Relaxed point defects in Ra2ZrTaO6 (R-3m)

Each is one defect in a periodic cell, named by the atoms that it adds and removes. Nearby atoms may have rearranged, and its site needn't be the most stable one. Unless it was free, the lattice is the bulk crystal's, which may come from another functional.

One O vacancy (O35Ra12Ta6Zr6), relaxed in r2SCAN:
59
Lattice="-2.9631 -1.7107 -9.6743 -8.8893 -5.1322 0 0 10.2645 0" pbc="T T T"
Ra -8.891 -1.706 -9.673
O -10.38 0.858 -9.667
O -8.896 3.428 -9.667
O -7.431 0.87 -9.648
Ta -5.927 -3.42 -8.499
Ta -8.898 1.717 -8.489
Ta -2.964 1.71 -8.501
Ra -8.891 -5.132 -7.265
O -10.416 -2.592 -7.33
O -7.37 -2.592 -7.323
O -4.491 -2.588 -7.327
O -8.896 0.047 -7.316
Ra -5.931 0.001 -7.253
O -2.965 0.052 -7.329
O -10.331 2.547 -7.3
O -7.453 2.547 -7.316
O -4.407 2.543 -7.34
Ra -2.963 5.134 -7.253
O -5.928 5.182 -7.327
Zr -8.891 -1.709 -6.075
Zr -2.964 -1.709 -6.073
Zr -5.912 3.412 -6.085
O -8.895 -3.432 -4.825
Ra -5.916 -3.415 -4.84
O -7.406 -0.856 -4.837
O -4.447 -0.856 -4.84
O -1.479 -0.844 -4.823
Ra -8.89 1.698 -4.837
O -5.922 1.71 -4.836
Ra -2.963 1.712 -4.836
O -7.395 4.272 -4.833
O -4.441 4.276 -4.836
O -1.481 4.277 -4.839
O -2.967 6.843 -4.835
Zr -5.927 -0.001 -3.603
Zr -8.851 5.111 -3.64
Zr -2.962 5.132 -3.604
O -7.374 -4.253 -2.353
O -5.923 -1.759 -2.351
Ra -8.888 -1.715 -2.424
O -8.892 3.381 -2.354
Ra -5.92 3.418 -2.414
Ra -2.958 8.555 -2.421
O -7.442 0.897 -2.346
O -4.381 0.88 -2.348
O -2.953 3.355 -2.348
O -4.499 5.997 -2.345
O -1.439 6.009 -2.35
Ta -8.888 1.711 -1.174
Ta -2.974 1.716 -1.171
Ta -5.926 6.841 -1.177
O -7.402 -2.564 -0.004
O -4.446 -2.564 -0.002
O -8.89 0 -0.005
O -2.961 0.005 -0.006
Ra -0.008 0.002 -0.006
O -1.481 2.559 -0.01
Ra -2.966 5.133 -0.002
O -1.483 7.694 -0.002
